Relaxed structures from a DFT study of Nb on Zr's site next to interstitial H in ZrO2 (P21/c)

They can include metastable forms, forms that only their symmetry keeps from distorting, and reference structures, such as a clean host or a free molecule. Many lattices were held, and may come from another functional. Learned potentials proposed many of the starting structures, and made any amorphous part.

A supercell with the defect (1 H, 1 Nb, 48 O and 23 Zr atoms), relaxed in r2SCAN:
73
Lattice="-6.0151 5.2249 5.2704 -6.0151 -5.2249 5.2704 3.43 0 10.5114" pbc="T T T"
O -3.537 0.793 3.461
Zr -1.771 -0.225 3.742
Zr -4.678 2.363 4.14
Zr -4.698 -2.822 4.191
O -2.945 -1.769 4.442
O -1.086 1.261 5.139
O -5.776 -1.285 5.403
O -0.626 -1.267 5.383
O -5.758 3.946 5.378
O -3.926 1.734 6.044
O -3.942 -3.484 6.092
Zr -2.211 2.872 6.319
Zr -2.198 -2.39 6.362
Zr -5.128 0.224 6.804
Zr 0.039 0.233 6.781
O -3.388 -0.88 7.075
O -1.533 1.374 7.745
O -6.692 -3.881 7.788
O -6.714 1.324 7.797
O -1.054 -1.338 8.01
O -6.224 3.878 8.019
O -6.231 -1.317 8.057
O -4.346 -4.331 8.696
O -4.332 0.907 8.678
O 0.798 0.892 8.706
O -9.458 0.854 8.757
Zr -2.624 -0.213 8.986
Zr 2.526 -0.224 8.996
Nb -7.846 -0.218 9.086
Zr -5.546 -2.822 9.42
Zr -5.525 2.4 9.407
O -8.843 -1.928 9.523
O -3.804 -1.722 9.714
O -3.818 3.52 9.764
O -7.045 1.289 10.361
O -1.96 1.274 10.39
O -6.586 -1.275 10.622
O -1.479 -1.27 10.64
H -8.589 -0.137 10.63
O -4.77 -3.494 11.334
O -4.769 1.731 11.338
O 0.349 1.755 11.352
Zr -3.052 -2.394 11.623
Zr -3.058 2.842 11.635
Zr -5.968 0.223 12.038
Zr -0.817 0.209 12.041
Zr -11.14 0.217 12.076
O 0.917 -0.873 12.318
O -9.505 -0.992 12.443
O -4.253 -0.892 12.355
O -4.245 4.351 12.365
O -2.352 -3.888 13.049
O -7.553 1.34 13.014
O -2.398 1.342 13.035
O -1.928 -1.353 13.276
O -7.082 -1.323 13.257
O -1.901 3.883 13.272
O -5.221 0.883 13.962
Zr -8.652 -0.225 14.264
Zr -3.498 -0.225 14.26
Zr -6.412 -2.822 14.678
Zr -6.406 2.393 14.681
O -4.694 -1.712 15.011
O -4.674 3.484 14.978
O -2.842 -3.957 15.672
O -7.977 1.271 15.668
O -2.836 1.255 15.669
O -7.487 -1.261 15.908
O -5.656 1.738 16.609
Zr -3.941 -2.378 16.926
Zr -3.918 2.821 16.891
Zr -6.831 0.212 17.312
O -5.102 -0.848 17.664

A supercell with the defect (1 H, 1 Nb, 48 O and 23 Zr atoms), relaxed in HSE06:
73
Lattice="-6.0151 5.2249 5.2704 -6.0151 -5.2249 5.2704 3.43 0 10.5114" pbc="T T T"
O -3.519 0.817 3.438
Zr -1.772 -0.228 3.739
Zr -4.676 2.359 4.143
Zr -4.694 -2.822 4.195
O -2.958 -1.746 4.465
O -1.075 1.261 5.132
O -5.79 -1.286 5.413
O -0.637 -1.269 5.39
O -5.772 3.945 5.386
O -3.919 1.716 6.034
O -3.937 -3.49 6.077
Zr -2.213 2.859 6.325
Zr -2.201 -2.386 6.363
Zr -5.124 0.223 6.81
Zr 0.046 0.232 6.782
O -3.397 -0.897 7.099
O -1.519 1.365 7.74
O -6.682 -3.882 7.78
O -6.697 1.326 7.788
O -1.064 -1.338 8.019
O -6.229 3.88 8.024
O -6.243 -1.319 8.067
O -4.338 -4.317 8.677
O -9.447 0.874 8.738
O -4.322 0.918 8.664
O 0.813 0.91 8.683
Zr -2.626 -0.219 8.988
Zr 2.524 -0.227 8.994
Nb -7.855 -0.215 9.085
Zr -5.545 -2.824 9.421
Zr -5.52 2.395 9.408
O -8.868 -1.902 9.563
O -3.817 -1.707 9.736
O -3.825 3.533 9.77
O -7.036 1.287 10.353
O -1.946 1.273 10.383
O -6.612 -1.276 10.632
O -1.491 -1.274 10.65
H -8.6 -0.094 10.602
O -4.761 -3.512 11.314
O -4.757 1.711 11.316
O 0.364 1.733 11.329
Zr -3.057 -2.393 11.623
Zr -3.061 2.841 11.631
Zr -5.967 0.223 12.038
Zr -0.811 0.21 12.042
Zr -11.134 0.221 12.074
O 0.905 -0.897 12.341
O -9.492 -0.983 12.433
O -4.268 -0.913 12.375
O -4.255 4.331 12.381
O -2.34 -3.889 13.04
O -7.54 1.34 13.006
O -2.385 1.339 13.025
O -1.941 -1.351 13.286
O -7.092 -1.327 13.268
O -1.916 3.882 13.28
O -5.21 0.901 13.94
Zr -8.655 -0.226 14.26
Zr -3.505 -0.226 14.259
Zr -6.405 -2.826 14.68
Zr -6.4 2.389 14.684
O -4.707 -1.691 15.033
O -4.685 3.503 14.998
O -2.828 -3.958 15.663
O -7.966 1.27 15.659
O -2.825 1.254 15.662
O -7.5 -1.264 15.917
O -5.642 1.715 16.587
Zr -3.945 -2.374 16.927
Zr -3.919 2.824 16.889
Zr -6.827 0.213 17.313
O -5.119 -0.872 17.689

A supercell with the defect (1 H, 1 Nb, 48 O and 23 Zr atoms), relaxed in PBEsol:
73
Lattice="-6.0151 5.2249 5.2704 -6.0151 -5.2249 5.2704 3.43 0 10.5114" pbc="T T T"
O -3.531 0.801 3.452
Zr -1.77 -0.23 3.742
Zr -4.686 2.355 4.14
Zr -4.697 -2.831 4.192
O -2.952 -1.764 4.449
O -1.084 1.263 5.135
O -5.779 -1.286 5.403
O -0.632 -1.265 5.383
O -5.765 3.946 5.378
O -3.923 1.733 6.037
O -3.932 -3.496 6.083
Zr -2.197 -2.382 6.363
Zr -5.129 0.234 6.801
Zr 0.031 0.245 6.779
O -3.395 -0.885 7.08
O -1.53 1.383 7.74
O -6.69 -3.879 7.786
O -6.711 1.324 7.797
O -1.057 -1.336 8.011
O -6.229 3.878 8.02
O -6.236 -1.315 8.058
O -4.339 -4.324 8.685
O -4.328 0.911 8.67
O 0.804 0.902 8.695
O -9.449 0.845 8.769
Zr -2.623 -0.218 8.984
Zr 2.524 -0.231 8.994
Nb -7.835 -0.231 9.088
Zr -5.545 -2.83 9.419
Zr -5.526 2.393 9.406
O -8.854 -1.923 9.528
O -3.803 -1.72 9.718
O -3.825 3.526 9.769
O -7.047 1.286 10.362
O -1.958 1.274 10.388
O -6.566 -1.281 10.614
O -1.48 -1.269 10.641
H -8.557 -0.167 10.677
O -4.76 -3.504 11.324
O -4.766 1.726 11.328
O 0.355 1.747 11.339
Zr -3.048 -2.388 11.622
Zr -8.23 -2.324 11.578
Zr -3.059 2.851 11.635
Zr -5.972 0.23 12.038
Zr -0.818 0.217 12.04
Zr -11.147 0.225 12.075
O 0.91 -0.879 12.325
O -4.26 -0.899 12.36
O -4.254 4.345 12.372
O -9.522 -0.996 12.451
O -2.342 -3.888 13.049
O -7.55 1.345 13.015
O -2.397 1.342 13.032
O -1.931 -1.354 13.277
O -7.089 -1.316 13.254
O -1.906 3.882 13.273
O -5.215 0.89 13.953
Zr -8.652 -0.228 14.264
Zr -3.498 -0.233 14.257
Zr -6.418 -2.828 14.675
Zr -6.409 2.386 14.683
O -4.703 -1.704 15.018
O -4.682 3.489 14.986
O -2.84 -3.957 15.67
O -7.973 1.269 15.669
O -2.836 1.253 15.667
O -7.49 -1.26 15.91
O -5.651 1.731 16.607
Zr -3.939 -2.372 16.922
Zr -3.917 2.829 16.891
Zr -6.829 0.215 17.317
O -5.107 -0.858 17.676

A supercell with the defect (1 H, 1 Nb, 48 O and 23 Zr atoms), relaxed in RPBE:
73
Lattice="-6.0151 5.2249 5.2704 -6.0151 -5.2249 5.2704 3.43 0 10.5114" pbc="T T T"
O -3.557 0.766 3.487
Zr -1.772 -0.225 3.743
Zr -4.683 2.362 4.139
Zr -4.7 -2.826 4.191
O -2.929 -1.798 4.414
O -1.096 1.261 5.142
O -5.763 -1.282 5.396
O -0.617 -1.262 5.378
O -5.746 3.949 5.373
O -3.948 -3.475 6.112
O -3.933 1.756 6.056
Zr -2.195 -2.389 6.361
Zr -5.126 0.231 6.802
Zr 0.033 0.24 6.781
O -3.373 -0.857 7.047
O -1.545 1.385 7.746
O -6.703 -3.878 7.792
O -6.725 1.325 7.805
O -6.218 -1.319 8.046
O -1.041 -1.34 8.003
O -6.218 3.873 8.017
O -4.359 -4.351 8.721
O -4.344 0.888 8.7
O 0.777 0.865 8.735
O -9.472 0.824 8.785
Zr -2.617 -0.213 8.983
Zr 2.526 -0.225 8.997
Nb -7.838 -0.227 9.086
Zr -5.545 -2.826 9.417
Zr -5.53 2.397 9.41
O -8.824 -1.952 9.481
O -3.785 -1.745 9.686
O -3.808 3.5 9.75
O -7.06 1.284 10.369
O -1.975 1.274 10.396
O -6.556 -1.272 10.61
O -1.465 -1.264 10.632
H -8.57 -0.19 10.657
O -4.784 -3.469 11.36
O -4.79 1.76 11.369
O 0.329 1.783 11.377
Zr -3.047 -2.39 11.622
Zr -8.225 -2.33 11.574
Zr -3.057 2.848 11.638
Zr -5.97 0.227 12.042
Zr -0.82 0.214 12.04
Zr -11.146 0.218 12.079
O -4.235 -0.864 12.328
O 0.935 -0.84 12.288
O -4.23 4.379 12.342
O -9.514 -0.991 12.445
O -7.567 1.343 13.022
O -2.413 1.346 13.042
O -2.364 -3.885 13.056
O -7.073 -1.322 13.246
O -1.915 -1.357 13.268
O -1.889 3.882 13.267
O -5.239 0.855 13.994
Zr -8.649 -0.229 14.267
Zr -3.494 -0.229 14.26
Zr -6.419 -2.823 14.675
Zr -6.409 2.391 14.682
O -4.677 -1.741 14.981
O -4.657 3.455 14.951
O -2.855 -3.959 15.678
O -7.989 1.269 15.676
O -2.848 1.253 15.676
O -7.475 -1.257 15.901
O -5.676 1.77 16.64
Zr -3.94 -2.376 16.923
Zr -3.917 2.825 16.893
Zr -6.834 0.216 17.312
O -5.084 -0.819 17.629
